Relaxed structures: F-43m ZnTe(110) on Cmcm Ta3N5(001)

3 cells of ZnTe(110) on 4 of Ta3N5(001), with [1-1-2] along [100]; the film is strained by +4.0% and −2.8% in the plane and −0.4% along its normal. The learned potential PET-MAD placed the film on the substrate, for up to three pairs of terminations. DFT then relaxed up to 6 Å on each side of the interface, with the rest of the substrate held and the rest of the film rigid, and the same atoms of each slab alone.

The strained slab of F-43m ZnTe(110) alone (27 Te and 27 Zn atoms), relaxed in r2SCAN+rVV10:
54
Lattice="-7.7481 0 0 0 -10.2404 0 0 0 30.72" pbc="T T F"
Te -3.625 -8.395 6.629
Te -6.208 -4.981 6.63
Te -1.043 -1.569 6.629
Zn -5.903 -7.427 7.361
Zn -0.737 -4.015 7.36
Zn -3.319 -0.601 7.361
Zn -2.445 -7.678 8.868
Zn -5.027 -4.264 8.869
Zn -7.61 -0.851 8.869
Te -7.634 -8.476 8.97
Te -2.468 -5.062 8.969
Te -5.051 -1.648 8.97
Te -3.746 -8.457 11.066
Zn -6.298 -7.662 11.106
Te -6.328 -5.044 11.065
Zn -1.133 -4.249 11.105
Te -1.163 -1.631 11.066
Zn -3.716 -0.835 11.106
Te -7.64 -8.463 13.219
Zn -2.442 -7.664 13.219
Te -2.475 -5.05 13.219
Zn -5.025 -4.251 13.219
Te -5.057 -1.636 13.219
Zn -7.607 -0.837 13.219
Te -3.766 -8.463 15.36
Zn -6.316 -7.664 15.361
Te -6.349 -5.05 15.36
Zn -1.151 -4.251 15.361
Te -1.183 -1.636 15.36
Zn -3.733 -0.837 15.361
Te -7.64 -8.463 17.503
Zn -2.442 -7.664 17.503
Te -2.475 -5.05 17.503
Zn -5.025 -4.251 17.503
Te -5.057 -1.636 17.503
Zn -7.607 -0.837 17.503
Zn -6.302 -7.661 19.616
Zn -1.137 -4.248 19.616
Zn -3.719 -0.834 19.616
Te -3.752 -8.457 19.655
Te -6.335 -5.043 19.655
Te -1.169 -1.63 19.655
Te -7.641 -8.472 21.751
Te -2.475 -5.059 21.751
Te -5.058 -1.645 21.751
Zn -2.448 -7.675 21.851
Zn -5.03 -4.262 21.851
Zn -7.613 -0.848 21.851
Zn -5.91 -7.418 23.358
Zn -0.745 -4.004 23.358
Zn -3.328 -0.591 23.358
Te -3.632 -8.386 24.091
Te -6.215 -4.973 24.091
Te -1.05 -1.559 24.091
